Relaxed structures from a DFT study of CH3C(CH2)N adsorbed on Si-terminated CoSi2(111)

They can include metastable forms and reference structures, such as a clean host or a free molecule. Learned potentials proposed many of the starting structures, and made any amorphous part.

A slab (C3Co36H5NSi72), relaxed in rev-vdW-DF2 with the first 54 atoms held:
117
Lattice="11.3475 0 0 -5.6737 9.8272 0 0 0 27.5" pbc="T T F"
Si 0 2.184 6
Si 3.783 2.184 6
Si 7.565 2.184 6
Si -1.891 5.46 6
Si 1.891 5.46 6
Si 5.674 5.46 6
Si -3.782 8.735 6
Si 0 8.735 6
Si 3.783 8.735 6
Co 1.891 1.092 6.772
Co 5.674 1.092 6.772
Co 9.456 1.092 6.772
Co 0 4.368 6.772
Co 3.783 4.368 6.772
Co 7.565 4.368 6.772
Co -1.891 7.643 6.772
Co 1.891 7.643 6.772
Co 5.674 7.643 6.772
Si 0 0 7.544
Si 3.783 0 7.544
Si 7.565 0 7.544
Si -1.891 3.276 7.544
Si 1.891 3.276 7.544
Si 5.674 3.276 7.544
Si -3.783 6.552 7.544
Si 0 6.552 7.544
Si 3.783 6.552 7.544
Si 1.891 1.092 9.088
Si 5.674 1.092 9.088
Si 9.456 1.092 9.088
Si 0 4.368 9.088
Si 3.783 4.368 9.088
Si 7.565 4.368 9.088
Si -1.891 7.643 9.088
Si 1.891 7.643 9.088
Si 5.674 7.643 9.088
Co 0 0 9.861
Co 3.783 0 9.861
Co 7.565 0 9.861
Co -1.891 3.276 9.861
Co 1.891 3.276 9.861
Co 5.674 3.276 9.861
Co -3.783 6.552 9.861
Co 0 6.552 9.861
Co 3.783 6.552 9.861
Si 0 2.184 10.633
Si 3.783 2.184 10.633
Si 7.565 2.184 10.633
Si -1.891 5.46 10.633
Si 1.891 5.46 10.633
Si 5.674 5.46 10.633
Si -3.782 8.735 10.633
Si 0 8.735 10.633
Si 3.783 8.735 10.633
Si 1.918 3.249 12.19
Si -1.868 3.268 12.191
Si 5.702 3.255 12.19
Si -3.746 6.537 12.198
Si 0.025 6.531 12.185
Si 3.812 6.534 12.19
Si -5.641 9.807 12.193
Si -1.863 9.802 12.184
Si 1.915 9.805 12.193
Co 0.015 2.17 12.925
Co 3.809 2.16 12.945
Co 7.591 2.168 12.936
Co 1.917 5.436 12.931
Co 5.699 5.443 12.936
Co 3.813 8.72 12.94
Co -1.861 5.448 12.951
Co -3.755 8.72 12.951
Co 0.022 8.71 12.951
Si 1.907 1.082 13.692
Si 5.694 1.071 13.698
Si 9.475 1.08 13.71
Si 3.809 4.349 13.696
Si 0.022 4.356 13.713
Si 7.59 4.356 13.711
Si -1.875 7.631 13.746
Si 1.913 7.623 13.688
Si 5.702 7.632 13.715
Si 0.003 2.191 15.235
Si 7.579 2.17 15.25
Si 1.952 5.417 15.224
Si 5.696 5.447 15.248
Si 3.798 2.172 15.27
Si -1.853 5.457 15.267
Si -3.729 8.728 15.281
Si 0.009 8.707 15.258
Si 3.802 8.722 15.253
Co 1.882 1.102 15.976
Co 5.686 1.062 15.991
Co 9.468 1.085 16.016
Co 0.023 4.371 16.027
Co 3.821 4.353 16.006
Co 7.596 4.352 16.015
Co 1.907 7.607 15.981
Co 5.699 7.648 16.021
Co -1.887 7.629 16.092
Si 0.001 0.011 16.671
Si -1.871 3.262 16.686
Si 1.906 3.27 16.674
Si 5.699 3.252 16.683
Si 3.804 6.546 16.676
Si 7.524 6.51 16.657
Si 1.906 9.81 16.651
Si 3.746 0.069 16.775
Si 0.118 6.477 16.779
N -0.971 7.426 17.795
C -1.931 9.409 18.674
C -0.955 8.29 18.759
H -2.961 9.041 18.832
H 3.945 0.407 19.37
H 0.735 7.386 19.741
C 0.072 8.254 19.844
H 0.677 9.176 19.79
H -0.408 8.243 20.836

A slab (C3Co36H5NSi72), relaxed in rev-vdW-DF2 with the first 54 atoms held:
117
Lattice="11.3475 0 0 -5.6737 9.8272 0 0 0 27.5" pbc="T T F"
Si 0 2.184 6
Si 3.783 2.184 6
Si 7.565 2.184 6
Si -1.891 5.46 6
Si 1.891 5.46 6
Si 5.674 5.46 6
Si -3.782 8.735 6
Si 0 8.735 6
Si 3.783 8.735 6
Co 1.891 1.092 6.772
Co 5.674 1.092 6.772
Co 9.456 1.092 6.772
Co 0 4.368 6.772
Co 3.783 4.368 6.772
Co 7.565 4.368 6.772
Co -1.891 7.643 6.772
Co 1.891 7.643 6.772
Co 5.674 7.643 6.772
Si 0 0 7.544
Si 3.783 0 7.544
Si 7.565 0 7.544
Si -1.891 3.276 7.544
Si 1.891 3.276 7.544
Si 5.674 3.276 7.544
Si -3.783 6.552 7.544
Si 0 6.552 7.544
Si 3.783 6.552 7.544
Si 1.891 1.092 9.088
Si 5.674 1.092 9.088
Si 9.456 1.092 9.088
Si 0 4.368 9.088
Si 3.783 4.368 9.088
Si 7.565 4.368 9.088
Si -1.891 7.643 9.088
Si 1.891 7.643 9.088
Si 5.674 7.643 9.088
Co 0 0 9.861
Co 3.783 0 9.861
Co 7.565 0 9.861
Co -1.891 3.276 9.861
Co 1.891 3.276 9.861
Co 5.674 3.276 9.861
Co -3.783 6.552 9.861
Co 0 6.552 9.861
Co 3.783 6.552 9.861
Si 0 2.184 10.633
Si 3.783 2.184 10.633
Si 7.565 2.184 10.633
Si -1.891 5.46 10.633
Si 1.891 5.46 10.633
Si 5.674 5.46 10.633
Si -3.782 8.735 10.633
Si 0 8.735 10.633
Si 3.783 8.735 10.633
Si 1.918 3.242 12.196
Si 5.706 3.246 12.191
Si -1.871 3.252 12.188
Si -3.759 6.533 12.181
Si 3.795 6.54 12.188
Si 0.022 6.556 12.192
Si -5.648 9.814 12.188
Si -1.859 9.815 12.189
Si 1.917 9.813 12.182
Co -1.867 5.444 12.929
Co 1.9 5.434 12.924
Co 5.688 5.442 12.918
Co -3.755 8.718 12.921
Co 3.807 8.731 12.946
Co 0.015 2.162 12.955
Co 3.822 2.161 12.959
Co 7.591 2.153 12.964
Co 0.026 8.75 12.973
Si 1.914 1.074 13.706
Si 0.005 4.349 13.719
Si 3.794 4.356 13.699
Si 7.58 4.356 13.683
Si -1.872 7.633 13.7
Si 1.91 7.628 13.691
Si 5.701 7.628 13.686
Si 5.693 1.092 13.794
Si 9.484 1.07 13.754
Si 7.609 2.17 15.24
Si 1.861 5.432 15.23
Si -1.892 5.481 15.234
Si 5.67 5.456 15.214
Si -3.753 8.714 15.219
Si 3.836 8.688 15.24
Si 0.01 2.179 15.267
Si 3.816 2.17 15.275
Si 0.004 8.746 15.287
Co 1.914 1.096 16.008
Co -0.04 4.345 16.037
Co 3.752 4.374 16.002
Co 7.569 4.354 15.976
Co -1.875 7.648 16.014
Co 1.898 7.605 15.98
Co 5.702 7.607 15.996
Co 9.511 1.033 16.109
Co 5.688 1.139 16.189
Si 5.642 3.389 16.638
Si -5.559 9.745 16.637
Si 1.931 9.719 16.596
Si 1.868 3.285 16.689
Si 9.4 3.29 16.738
Si -3.769 6.531 16.684
Si 0.003 6.53 16.686
Si 3.785 6.541 16.679
Si -1.934 9.805 16.703
N 6.963 0.845 17.929
H 9.581 0.91 17.944
C 9.119 1.932 18.218
C 7.695 1.727 18.563
H 9.773 2.307 19.022
H 7.278 3.673 19.363
C 7.101 2.613 19.613
H 6.024 2.434 19.715
H 7.594 2.423 20.582
